Relaxed structures: Si0.6875Ge0.3125/Si0.71875Ge0.28125 on Si(001)

Each layer is strained to the substrate's lattice, and an alloy is one quasirandom cell.

A superlattice of the two layers (27 Ge and 69 Si atoms), relaxed in r2SCAN:
96
Lattice="7.682 0 0 0 7.682 0 0 0 33.1935" pbc="T T T"
Si 3.805 3.836 0.65
Si 0.008 0.008 0.655
Ge 3.834 0.003 0.677
Si 0.032 3.833 0.661
Si 5.797 0.006 2.029
Ge 5.757 3.833 2.018
Si 1.922 3.852 2.051
Si 1.885 7.67 2.056
Si 1.891 5.765 3.419
Ge 5.792 5.789 3.439
Ge 1.916 1.916 3.456
Ge 5.766 1.89 3.468
Si 0.029 5.747 4.839
Ge 3.811 5.804 4.831
Si 0.003 1.935 4.866
Si 3.838 1.882 4.86
Si 0.004 3.846 6.203
Ge 3.839 3.822 6.22
Si 3.835 0.021 6.274
Ge 0.006 7.678 6.253
Si 5.741 0.001 7.647
Ge 1.888 3.839 7.646
Ge 5.796 3.844 7.641
Si 1.941 0.004 7.65
Si 1.914 1.895 9.025
Si 5.767 1.899 9.03
Si 1.918 5.789 9.021
Si 5.763 5.785 9.026
Si 0.007 1.902 10.389
Si 3.833 1.938 10.374
Si 3.838 5.746 10.368
Si 0.002 5.782 10.384
Si 0.026 3.842 11.713
Si 3.812 3.846 11.738
Si 0.004 0.001 11.772
Ge 3.837 7.679 11.772
Si 5.788 0.005 13.14
Ge 5.772 3.837 13.097
Si 1.907 3.864 13.113
Si 1.893 7.661 13.157
Ge 1.911 1.932 14.524
Si 1.886 5.752 14.513
Ge 5.798 5.779 14.537
Ge 5.77 1.904 14.559
Si 3.83 1.941 15.929
Ge 3.811 5.74 15.916
Si 0.031 5.76 15.947
Si 0.012 1.922 15.958
Si 0.018 0.001 17.313
Ge 3.826 0.028 17.336
Si 0.006 3.839 17.304
Si 3.836 3.816 17.316
Si 1.891 0.005 18.728
Si 5.792 0.023 18.681
Si 1.918 3.834 18.671
Si 5.766 3.817 18.658
Si 1.915 5.74 20.047
Si 1.912 1.94 20.06
Si 5.772 1.926 20.055
Ge 5.767 5.756 20.053
Si 3.838 1.945 21.407
Si 0.004 1.95 21.424
Si 0.03 5.731 21.435
Si 3.812 5.735 21.418
Ge 0.041 0.001 22.805
Si 3.854 3.842 22.792
Si 7.671 3.839 22.806
Ge 3.801 7.679 22.792
Ge 1.923 3.842 24.206
Si 5.76 3.847 24.156
Ge 5.757 7.675 24.205
Si 1.927 7.68 24.255
Si 1.943 1.908 25.599
Ge 5.738 1.961 25.597
Ge 5.764 5.72 25.622
Si 1.919 5.773 25.624
Ge 0.03 1.924 27.008
Si 3.812 1.95 26.99
Si 3.817 5.731 26.996
Si 0.024 5.755 27.014
Ge 3.838 0.002 28.368
Si 3.822 3.838 28.377
Si 0.016 3.861 28.392
Si 0.002 7.66 28.389
Si 5.761 3.82 29.717
Si 5.781 0.02 29.753
Si 1.919 3.845 29.761
Si 1.9 7.676 29.765
Si 1.914 1.919 31.109
Si 5.767 1.931 31.116
Si 1.917 5.761 31.124
Ge 5.763 5.75 31.122
Si 0.008 1.926 32.482
Si 3.831 1.938 32.464
Si 3.813 5.743 32.491
Si 0.026 5.756 32.51
